Relaxed surfaces of RbLaGeS3Se (P21)

Miller indices refer to the conventional cell with roughly a = 6.7 Å, b = 6.9 Å, c = 9.1 Å, beta = 106.8°. A slab's termination, or an adsorbate's site, needn't be the most stable one. Unless it was free, the lattice is the bulk crystal's, which may come from another functional.

A (001) slab (4 Ge, 4 La, 4 Rb, 12 S and 4 Se atoms), relaxed in r2SCAN+rVV10:
28
Lattice="6.7233 0 0 0 6.8066 0 0 0 31.9888" pbc="T T F"
Rb 1.529 1.552 8.158
Se 2.259 4.926 8.64
S 5.73 3.259 9.792
S 5.95 6.737 9.939
Ge 0.459 4.902 10.112
S 2.666 1.178 11.155
La 3.863 5.109 11.231
La 6.674 1.719 12.16
S 1.146 4.588 12.216
Ge 3.338 1.502 13.248
S 4.578 3.326 13.47
S 4.797 6.676 13.597
Se 1.566 1.523 14.744
Rb 2.29 4.964 15.423
Rb 5.238 1.561 16.566
Se 5.962 4.926 17.245
S 2.731 3.272 18.392
S 2.95 6.729 18.519
Ge 4.19 4.905 18.741
S 6.382 1.185 19.773
La 0.854 5.122 19.828
La 3.665 1.706 20.758
S 4.862 4.581 20.833
Ge 0.345 1.499 21.877
S 1.577 3.334 22.05
S 1.798 6.662 22.196
Se 5.269 1.522 23.349
Rb 5.999 4.956 23.831

A (10-1) slab (4 Ge, 4 La, 4 Rb, 12 S and 4 Se atoms), relaxed in r2SCAN+rVV10:
28
Lattice="6.8066 0 0 0 9.3744 0 0 0 25.9857" pbc="T T F"
S 3.232 1.762 8.143
S 6.79 2.015 8.132
La 1.785 4.15 8.322
Se 1.48 7.165 8.337
Rb 4.971 8.368 8.816
S 4.609 4.915 8.978
Ge 4.962 2.697 9.11
Ge 1.471 6.673 10.608
S 1.233 4.474 11.022
Rb 1.573 1.084 11.122
Se 4.971 2.09 11.391
S 3.272 7.414 11.649
S 6.624 7.569 11.772
La 5.038 5.042 11.887
La 1.635 7.032 14.099
S 3.22 4.505 14.214
S 6.676 4.66 14.337
Se 1.568 0.61 14.595
Rb 4.977 1.615 14.864
S 4.637 7.6 14.964
Ge 4.875 5.401 15.378
Ge 1.559 0.003 16.876
S 1.206 7.159 17.007
Rb 1.568 3.706 17.17
Se 4.883 4.909 17.648
La 5.188 7.924 17.663
S 6.636 0.938 17.843
S 3.387 0.685 17.854

A (101) slab (6 Ge, 6 La, 6 Rb, 18 S and 6 Se atoms), relaxed in r2SCAN+rVV10:
42
Lattice="6.8066 0 0 0 12.941 0 0 0 29.1438" pbc="T T F"
S 0.611 0.808 7.796
S 3.365 10.083 8.858
La 5.313 12.35 8.991
S 0.041 9.972 9.198
Rb 1.595 6.929 9.303
Ge 1.261 1.456 9.792
Ge 4.959 9.212 10.119
Se 1.365 3.672 10.321
Se 4.977 6.908 10.294
S 3.218 0.569 10.528
Rb 4.853 3.429 11.144
S 6.698 0.332 11.238
La 1.832 11.026 11.28
S 4.665 10.234 12.092
S 1.254 8.349 12.354
La 5.177 7.571 13.269
S 3.334 5.229 13.532
Rb 1.585 2.16 13.654
S 6.783 5.158 13.762
Se 1.58 11.58 14.286
Ge 1.568 9.257 14.354
Ge 4.971 4.413 14.79
Se 4.983 2.091 14.857
S 3.38 8.512 15.382
Rb 4.989 11.51 15.489
S 6.738 8.441 15.612
La 1.774 6.1 15.875
S 4.657 5.321 16.79
S 1.262 3.437 17.052
S 3.294 0.397 17.906
La 5.235 2.644 17.864
Rb 1.449 10.241 18
S 6.621 0.161 18.616
Se 1.574 6.762 18.85
Se 4.768 9.998 18.823
Ge 1.556 4.458 19.025
Ge 4.664 12.214 19.352
Rb 4.998 6.741 19.841
S 3.444 3.698 19.946
La 1.909 1.32 20.153
S 6.768 3.587 20.286
S 4.014 12.862 21.348

A (110) slab (6 Ge, 6 La, 6 Rb, 18 S and 6 Se atoms), relaxed in r2SCAN+rVV10 with the first 19 atoms held:
42
Lattice="9.0814 0 0 -2.191 9.313 0 0 0 30.2153" pbc="T T F"
Ge 0.286 1.662 12.596
S -1.73 8.785 12.919
Ge 2.222 6.672 12.974
S 2.091 8.891 12.963
S 2.043 2.799 13.346
Se 7.362 2.451 13.463
S 7.308 6.163 15.028
S 2.047 6.2 15.137
Rb 4.738 8.592 15.12
Rb 4.661 3.991 15.179
La 0.124 8.437 15.177
La 0.193 3.923 15.33
S 0.465 1.027 16.434
Se 4.228 0.886 16.774
Ge 7.177 6.001 17.241
Ge 2.222 1.698 17.62
S 7.351 3.811 17.565
S 2.091 3.916 17.609
S -0.148 7.137 17.991
S 0.432 4.312 8.166
Ge 0.372 6.376 8.543
Se -1.503 7.603 8.708
S 2.215 7.253 9.172
S 4.052 2.05 10.081
S 0.334 1.861 10.395
Rb 6.808 4.207 10.382
La 2.276 4.086 10.521
Rb 4.578 9.103 10.607
La 0.334 9.137 10.678
S 0.381 5.89 12.026
Se 4.239 5.861 12.153
Se 5.18 6.779 18.154
La 0.013 3.281 19.74
Rb 4.803 3.453 19.696
S 2.123 1.233 19.803
Rb 2.571 8.34 19.751
La 7.1 8.37 19.917
S 7.52 1.107 20.291
S 7.285 5.389 21.027
Se 1.852 4.859 21.705
Ge 0.036 6.165 21.829
S -0.009 8.228 22.199

A (11-1) slab (6 Ge, 6 La, 6 Rb, 18 S and 6 Se atoms), relaxed in r2SCAN+rVV10 with the first 14 atoms held:
42
Lattice="9.3744 0 0 2.6995 9.1785 0 0 0 29.0777" pbc="T T F"
S 7.611 0.114 12.516
Rb 4.32 8.882 12.629
Ge 5.422 0.024 12.892
S 7.397 7.152 13.34
S 10.076 2.839 13.645
La 9.718 5.673 14.382
Se 4.742 1.502 14.55
Se 3.356 6.119 14.579
La 7.755 1.654 15.012
S 7.197 4.56 15.478
S 0.901 0.452 16.011
Ge 2.676 7.62 16.216
S 9.862 8.003 16.164
Rb 6.477 7.85 16.561
S 7.83 4.536 8.282
Rb 1.852 5.16 8.267
S 4.61 2.914 8.573
Ge 5.767 4.669 8.74
S 9.705 8.123 8.79
Se 4.909 6.576 9.591
La 7.026 1.453 9.78
Se 0.661 1.987 10.031
La 7.943 6.807 10.374
S 4.471 0.481 10.956
S 10.294 5.484 11.478
Ge 9.308 3.47 11.647
S 7.125 3.793 11.794
Rb 3.758 3.661 11.943
Rb 4.25 3.812 17.095
S 10.265 4.25 17.151
Ge 8.059 4.188 17.483
S 7.278 2.125 17.9
S 3.416 6.97 18.213
La 9.486 0.589 18.918
Se 7.38 5.659 19.143
La 10.376 5.998 19.524
Se 3.143 0.857 19.765
Ge 2.35 2.827 20.504
S 10.379 8.532 20.487
S 3.504 4.58 20.646
S 9.625 3.101 20.73
Rb 6.227 2.387 20.98

A (21-1) slab (8 Ge, 8 La, 8 Rb, 24 S and 8 Se atoms), relaxed in r2SCAN+rVV10 with the first 26 atoms held:
56
Lattice="11.349 0 0 1.4314 11.4961 0 0 0 29.7563" pbc="T T F"
S 2.298 1.443 12.254
La 2.88 4.35 12.318
Rb 2.625 9.73 12.736
S 7.431 1.299 12.772
Se 8.841 5.297 12.91
Se 4.292 6.748 13.571
Rb 10.563 2.254 13.785
S 5.833 10.797 13.973
S 10.897 10.336 14.106
Ge 3.17 1.124 14.273
La 10.49 7.431 14.338
S 1.081 5.006 14.544
S 4.385 2.946 14.653
Ge 2.678 6.404 15.205
S 7.812 8.4 15.265
La 8.394 11.307 15.33
Rb 6.707 5.192 15.747
S 1.596 8.257 15.783
Se 1.574 0.759 15.922
Se 8.375 2.209 16.582
Rb 4.728 9.212 16.797
S 9.916 6.259 16.984
S 3.63 5.798 17.117
La 3.224 2.893 17.35
Ge 8.684 8.081 17.285
S 5.163 0.468 17.555
S 7.393 8.215 7.897
Ge 6.618 10.03 8.631
S 6.707 0.025 8.899
S 9.37 6.068 9.339
La 9.773 8.846 9.583
Se 4.646 10.331 9.646
Rb 8.465 2.875 9.928
Se 11.473 11.178 10.526
S 5.009 3.479 10.798
Rb 6.358 6.59 10.779
S 11.726 3.873 10.968
Ge 10.471 5.637 11.207
La 4.986 0.785 11.331
S 11.623 7.519 11.616
S 8.298 9.386 11.865
Ge 9.909 10.913 12.22
S 10.022 9.882 17.564
Ge 6.719 1.923 18.256
La 1.106 6.47 18.252
Rb 10.828 0.854 18.596
S 5.662 3.776 18.675
S 1.021 3.814 18.786
Se 7.146 7.86 19.02
Rb 8.828 4.542 19.64
Se 2.828 8.446 19.991
S 7.757 1.276 20.12
La 8.944 10.023 20.071
S 10.587 7.481 20.513
Ge 12.172 8.899 20.859
S 11.412 10.737 21.558

A (21-1) slab (12 Ge, 12 La, 12 Rb, 36 S and 12 Se atoms), relaxed in r2SCAN+rVV10 with the first 27 atoms held:
84
Lattice="11.349 0 0 1.4314 11.4961 0 0 0 35.7792" pbc="T T F"
Ge 2.678 6.404 15.205
S 7.812 8.4 15.265
La 8.394 11.307 15.33
Rb 6.707 5.192 15.747
S 1.596 8.257 15.783
Se 1.574 0.759 15.922
Se 8.375 2.209 16.582
Rb 4.728 9.212 16.797
S 9.916 6.259 16.984
S 3.63 5.798 17.117
La 3.224 2.893 17.35
Ge 8.684 8.081 17.285
S 5.163 0.468 17.555
S 9.898 9.904 17.664
Ge 6.76 1.865 18.217
S 0.545 3.862 18.277
La 1.127 6.769 18.341
Rb 10.789 0.653 18.759
S 5.678 3.719 18.795
Se 7.088 7.716 18.933
Se 2.539 9.167 19.594
Rb 8.81 4.674 19.808
S 2.649 1.72 19.996
S 7.713 1.259 20.129
Ge 1.417 3.543 20.296
La 8.737 9.851 20.361
S 10.677 7.426 20.567
S 7.459 8.244 7.952
Ge 6.678 10.05 8.693
S 6.786 0.019 9.022
S 9.423 6.099 9.321
La 9.853 8.87 9.648
Se 4.698 10.374 9.682
Rb 8.516 2.884 9.933
Se 11.564 11.197 10.588
S 5.028 3.484 10.795
Rb 6.41 6.596 10.834
S 11.768 3.845 10.877
Ge 10.559 5.632 11.154
La 5.022 0.823 11.379
S 11.743 7.49 11.58
S 8.476 9.339 12.002
S 2.242 1.421 12.301
La 2.87 4.263 12.308
Ge 10.032 10.945 12.312
S 7.512 1.328 12.802
Rb 2.659 9.728 12.758
Se 8.958 5.284 12.879
Se 4.29 6.722 13.56
Rb 10.615 2.325 13.77
S 5.864 10.83 13.924
La 10.477 7.465 14.246
S 10.992 10.419 14.23
Ge 3.168 1.106 14.286
S 1.077 5.017 14.589
S 4.393 2.921 14.662
S 2.648 5.335 20.719
Ge 12.281 8.821 21.212
La 5.22 2.238 21.348
S 6.032 10.806 21.283
Rb 4.95 7.515 21.658
S 11.162 10.63 21.845
Se 11.219 3.183 21.996
Se 6.603 4.574 22.642
Rb 1.534 0.093 22.76
S 8.035 8.524 22.95
S 1.907 8.221 23.119
Ge 6.902 10.408 23.268
La 1.536 5.357 23.425
S 6.903 0.662 23.502
S 3.641 2.63 23.9
La 10.625 8.849 24.223
Ge 5.045 4.311 24.391
Rb 9.116 3.226 24.651
S 3.945 6.162 24.717
S 10.648 6.2 24.797
Se 5.345 10.246 24.987
Rb 7.038 7.004 25.757
La 5.653 1.028 25.913
Se 12.317 10.842 25.94
S 6.136 3.766 26.232
S 8.727 9.864 26.436
Ge 10.306 11.27 26.818
S 8.111 1.597 27.538

A (21-2) slab (8 Ge, 8 La, 8 Rb, 24 S and 8 Se atoms), relaxed in r2SCAN+rVV10 with the first 18 atoms held:
56
Lattice="9.3744 0 0 2.6995 14.941 0 0 0 27.7645" pbc="T T F"
Se 0.657 0.53 11.768
S 7.197 13.713 12.147
S 10.076 6.432 12.681
Se 4.742 4.884 13.134
La 7.755 4.886 13.621
Rb 4.32 12.497 13.56
S 10.311 12.922 13.579
S 7.397 10.632 13.709
Ge 9.351 1.46 13.786
S 7.162 1.84 13.853
Ge 8.122 12.722 13.909
Rb 3.778 1.573 14.184
S 0.901 3.437 14.204
La 9.718 8.906 14.25
Se 3.356 9.27 14.573
S 7.197 7.511 14.953
S 0.701 0.231 15.487
Se 7.442 13.623 15.939
S 4.49 8.177 8.004
S 7.748 9.571 8.123
Rb 11.187 10.366 8.265
Ge 5.669 9.864 8.49
La 6.909 6.618 8.994
Se 9.939 6.776 8.955
S 4.517 5.219 9.457
S 9.675 12.931 9.618
Se 4.952 11.54 9.796
S 4.808 1.891 10.844
Rb 1.747 3.732 10.759
S 7.638 4.303 10.752
La 7.943 11.228 10.786
Ge 5.431 3.964 11.034
Ge 9.38 7.688 11.008
La 7.001 0.061 11.388
S 7.176 8.036 11.363
S 10.342 9.652 11.413
Rb 3.772 7.78 11.514
Rb 4.252 6.252 16.146
S 10.217 6.4 16.224
La 10.455 13.755 16.427
S 7.163 4.428 16.521
Ge 7.999 6.477 16.722
Ge 2.738 10.158 16.684
Rb 6.384 10.367 16.927
S 3.447 12.196 16.925
La 9.424 2.644 16.978
S 9.874 10.075 16.959
Se 3.042 2.454 17.993
S 7.675 0.961 18.116
S 3.586 8.849 18.248
La 10.52 7.575 18.686
Se 7.512 7.481 18.753
Ge 2.331 4.227 19.168
S 9.619 4.589 19.417
Rb 6.17 3.56 19.508
S 3.531 5.893 19.658

A (10-2) slab (6 Ge, 6 La, 6 Rb, 18 S and 6 Se atoms), relaxed in r2SCAN+rVV10:
42
Lattice="6.8066 0 0 0 13.5534 0 0 0 29.6785" pbc="T T F"
Se 1.49 5.695 8.005
Rb 4.937 6.85 8.106
La 1.81 2.991 9.397
S 4.637 3.951 9.61
S 0.011 0.987 10.149
S 3.259 0.765 10.272
Ge 1.482 6.322 10.268
Ge 4.991 2.025 10.732
S 3.302 7.405 10.873
S 6.621 7.609 10.899
S 1.254 4.522 11.617
La 5.055 5.388 12.176
Rb 4.952 12.126 12.199
Se 1.484 11.055 12.296
Se 4.994 2.511 13.039
La 1.669 8.187 13.23
Rb 1.59 1.446 13.265
S 4.543 9.175 13.915
S 3.233 5.962 14.437
S 6.681 6.21 14.47
Ge 1.461 11.435 14.575
Ge 4.864 7.321 15.103
S 3.278 12.546 15.209
S 6.636 12.794 15.242
S 1.139 9.581 15.763
Rb 4.993 3.756 16.414
La 5.072 10.569 16.449
Se 1.59 2.692 16.64
Se 4.887 7.701 17.382
Rb 1.549 6.629 17.479
La 1.652 13.368 17.503
S 4.657 0.68 18.061
S 3.217 11.146 18.78
S 6.705 11.351 18.806
Ge 1.587 3.177 18.947
S 6.663 4.437 19.407
Ge 4.886 12.434 19.41
S 3.415 4.215 19.529
S 1.234 1.251 20.069
La 5.214 2.212 20.281
Rb 1.534 11.906 21.573
Se 4.893 13.061 21.673

A (111) slab (6 Ge, 6 La, 6 Rb, 18 S and 6 Se atoms), relaxed in r2SCAN+rVV10 with the first 16 atoms held:
42
Lattice="9.5673 0 0 -2.7628 11.0076 0 0 0 28.8655" pbc="T T F"
Rb 1.907 3.061 12.314
Rb 7.013 4.11 12.737
S 4.548 9.292 13.192
Se 4.83 1.362 13.282
Ge 0.818 10.411 13.303
S 0.399 5.912 13.475
S -1.371 10.76 13.454
La 3.03 7.056 14.34
La -1.38 7.996 14.609
S 1.238 9.246 15.147
S 5.911 6.228 15.173
Se -0.7 2.856 15.45
Ge 0.527 4.829 15.412
S 2.699 4.392 15.565
Rb 6.75 0.068 16.045
Rb 2.288 1.116 16.468
Se -0.863 9.191 7.973
S 2.75 10.516 7.988
Ge 0.711 10.705 8.48
Rb 2.183 7.266 8.99
S 5.061 8.845 9.741
S 2.986 1.222 9.887
La -2.004 10.239 10.666
La 3.414 10.994 10.869
S 8.543 1.336 10.993
S 1.146 9.073 11.579
Ge 5.251 7.798 11.671
Se 4.014 5.814 11.758
S 7.424 7.458 11.853
S -0.208 6.276 16.929
Ge 5.641 7.438 17.049
Se 6.926 9.383 17.039
S 3.458 7.726 17.197
S 5.305 2.777 17.884
La 7.708 4.061 17.993
La 3.586 4.89 18.226
S 1.103 3.118 18.804
S 6.088 6.266 18.889
Rb -0.714 7.957 19.703
Ge 0.74 4.519 20.385
S 8.275 4.715 20.883
Se 2.367 5.966 20.89

A (111) slab (10 Ge, 10 La, 10 Rb, 30 S and 10 Se atoms), relaxed in r2SCAN+rVV10 with the first 16 atoms held:
70
Lattice="9.5673 0 0 -2.7628 11.0076 0 0 0 36.3271" pbc="T T F"
Rb 6.75 0.068 16.045
Rb 2.288 1.116 16.468
S -0.177 6.298 16.923
Ge 5.661 7.417 17.034
Se 6.91 9.376 17.013
S 5.242 2.919 17.206
S 3.471 7.767 17.185
La 7.872 4.062 18.071
La 3.462 5.003 18.34
S 1.187 3.235 18.904
S 6.081 6.252 18.877
Ge 5.37 1.835 19.142
Se 1.38 10.87 19.181
S 7.541 1.398 19.296
Rb -0.738 8.082 19.776
Rb 4.368 9.131 20.199
Se -0.902 9.211 8.051
S 2.749 10.469 8.076
Ge 0.719 10.659 8.588
Rb 2.144 7.209 9.08
S 5.034 8.805 9.756
S 3.11 1.022 10.185
La -2.092 10.227 10.733
S 8.517 1.343 11.01
La 3.417 10.927 10.981
Ge 5.336 7.69 11.638
S 7.519 7.378 11.734
Se 4.038 5.76 11.772
S 1.48 8.851 11.905
Rb 1.786 2.951 12.499
Rb 7.05 4.046 12.666
S 4.884 9.199 13.246
Se 4.902 1.322 13.416
Ge 0.916 10.349 13.44
S 0.357 5.874 13.495
S -1.278 10.754 13.457
La 2.979 7.172 14.261
La -1.453 7.995 14.548
S 5.916 6.176 15.216
S 1.157 9.253 15.35
Ge 0.535 4.827 15.433
Se -0.677 2.834 15.491
S 2.712 4.449 15.565
S 4.711 3.278 20.706
Ge 0.926 4.41 20.763
Se 2.175 6.368 20.789
S 8.308 4.761 20.934
S -2.258 10.945 20.936
La 3.153 1.077 21.782
La 8.27 2.002 22.069
S 1.337 3.237 22.614
S 6.073 0.172 22.846
Ge -2.113 9.832 22.843
Se 6.21 7.869 22.865
S 0.068 9.37 22.919
Rb 4.085 5.126 23.508
Rb -0.17 6.172 23.807
S -0.011 0.301 24.374
Se 7.062 3.429 24.515
Ge 5.758 1.507 24.621
S 3.567 1.784 24.644
S 2.645 7.814 25.289
La 5.015 9.161 25.364
La 0.922 9.928 25.604
S -1.55 8.133 26.134
S 6.159 0.318 26.45
Rb 8.994 1.948 27.185
Ge -1.905 9.491 27.749
S 5.632 9.683 28.262
Se -0.28 10.93 28.292
